Relaxed crystal structures

ErCl3 (P63/mmc), relaxed in r2SCAN+rVV10:
{"group": "P6_3/mmc", "cell": {"a": 9.005, "c": 3.534}, "sites": [["Er", "2c", "1/3", "2/3", 0.25], ["Cl", "6h", 0.7911, 0.5822, 0.25]]}

ErHSe (P-6m2), relaxed in r2SCAN+rVV10:
{"group": "P-6m2", "cell": {"a": 3.769, "c": 3.851}, "sites": [["Er", "1a", 0, 0, 0], ["H", "1c", "1/3", "2/3", 0], ["Se", "1f", "2/3", "1/3", 0.5]]}

ErBiCl6 (C2), relaxed in r2SCAN+rVV10:
{"group": "C2", "cell": {"a": 6.86, "b": 11.86, "c": 6.317, "beta": 111.05}, "sites": [["Er", "2a", 0, 0, 0], ["Bi", "2a", 0, 0.6677, 0], ["Cl", "4c", 0.2272, 0.8398, 0.2553], ["Cl", "4c", 0.2347, 0.0058, 0.7534], ["Cl", "4c", 0.2493, 0.155, 0.2495]]}

ErBiCl6 (Amm2), relaxed in r2SCAN+rVV10:
{"group": "Amm2", "cell": {"a": 8.494, "b": 3.817, "c": 11.858}, "sites": [["Er", "2a", 0, 0, 0.244], ["Bi", "2b", 0.5, 0, 0.7632], ["Cl", "2a", 0, 0, 0.591], ["Cl", "2b", 0.5, 0, 0.4256], ["Cl", "4c", 0.3087, 0, 0.1482], ["Cl", "4c", 0.1784, 0, 0.8549]]}

NaErTi2O6 (Pmn21), relaxed in r2SCAN+rVV10:
{"group": "Pmn2_1", "cell": {"a": 7.515, "b": 5.463, "c": 5.236}, "sites": [["Na", "2a", 0, 0.2135, 0], ["Er", "2a", 0, 0.6761, 0.4767], ["Ti", "4b", 0.2477, 0.2349, 0.4831], ["O", "2a", 0, 0.2754, 0.5745], ["O", "2a", 0, 0.7777, 0.8888], ["O", "4b", 0.1956, 0.9416, 0.3065], ["O", "4b", 0.2082, 0.4612, 0.2114]]}

NaErTi2O6 (Pmc21), relaxed in r2SCAN+rVV10:
{"group": "Pmc2_1", "cell": {"a": 7.618, "b": 5.25, "c": 5.409}, "sites": [["Er", "2a", 0, 0.7361, 0.07], ["Na", "2b", 0.5, 0.7482, 0.982], ["Ti", "4c", 0.259, 0.761, 0.5214], ["O", "2a", 0, 0.8477, 0.4745], ["O", "2b", 0.5, 0.6824, 0.5299], ["O", "4c", 0.1885, 0.4528, 0.293], ["O", "4c", 0.2747, 0.0631, 0.6939]]}

Er4O4S3 (Amm2), relaxed in r2SCAN+rVV10:
{"group": "Amm2", "cell": {"a": 8.036, "b": 3.709, "c": 11.867}, "sites": [["Er", "2a", 0, 0, 0], ["Er", "2b", 0.5, 0, 0.0177], ["Er", "4c", 0.2358, 0, 0.6869], ["O", "2a", 0, 0, 0.5929], ["O", "2b", 0.5, 0, 0.6208], ["O", "4c", 0.2448, 0, 0.0852], ["S", "2a", 0, 0, 0.3169], ["S", "4c", 0.3663, 0, 0.3527]]}

Er3Au3Sb4 (I-43d), relaxed in r2SCAN+rVV10:
{"group": "I-43d", "cell": {"a": 9.784}, "sites": [["Er", "12a", 0.375, 0, 0.25], ["Au", "12b", 0.875, 0, 0.25], ["Sb", "16c", 0.0887, 0.0887, 0.0887]]}
